Relaxed point defects in CaCu4Ag (Cmmm)

Each is one defect in a periodic cell, named by the atoms that it adds and removes. Nearby atoms may have rearranged, and its site needn't be the most stable one. Unless it was free, the lattice is the bulk crystal's, which may come from another functional.

One Cu vacancy (Ag8Ca8Cu31), relaxed in r2SCAN:
47
Lattice="-4.9571 0 -8.1649 4.9571 0 -8.1649 4.9571 -9.4352 0" pbc="T T T"
Cu 3.719 -7.07 -14.323
Cu 1.237 -2.359 -14.284
Cu 4.957 -6.522 -12.275
Ca 0 0.001 -12.252
Cu 2.479 -7.647 -12.247
Ca 2.479 -4.717 -12.247
Cu 0 -2.911 -12.243
Cu 2.479 -1.787 -12.247
Ag 2.47 -9.431 -10.203
Ag 7.444 -9.431 -10.203
Cu 1.238 -7.07 -10.172
Cu 3.719 -7.063 -10.22
Cu 6.195 -7.063 -10.22
Ag 0 -4.737 -10.215
Ag 4.957 -4.711 -10.199
Cu -1.244 -2.369 -10.199
Cu 1.244 -2.369 -10.199
Cu 3.72 -2.359 -10.211
Ca 0 -9.278 -8.165
Cu 2.569 -7.675 -8.165
Cu 7.345 -7.675 -8.165
Cu 4.957 -6.51 -8.165
Ca -2.424 -4.764 -8.165
Ca 2.424 -4.764 -8.165
Cu 0 -2.928 -8.165
Cu 4.957 -2.888 -8.165
Cu -2.502 -1.798 -8.165
Cu 2.502 -1.798 -8.165
Ca 0 -0.022 -8.165
Cu 1.238 -7.07 -6.158
Ag 2.47 -9.431 -6.127
Ag 7.444 -9.431 -6.127
Cu 3.719 -7.063 -6.11
Cu 6.195 -7.063 -6.11
Ag 0 -4.737 -6.115
Ag 4.957 -4.711 -6.13
Cu -1.244 -2.369 -6.13
Cu 1.244 -2.369 -6.13
Cu 3.72 -2.359 -6.119
Cu 2.479 -7.647 -4.082
Cu 4.957 -6.522 -4.055
Ca 2.479 -4.717 -4.082
Cu 0 -2.911 -4.087
Cu 2.479 -1.787 -4.082
Ca 0 0.001 -4.078
Cu 3.719 -7.07 -2.007
Cu 1.237 -2.359 -2.046
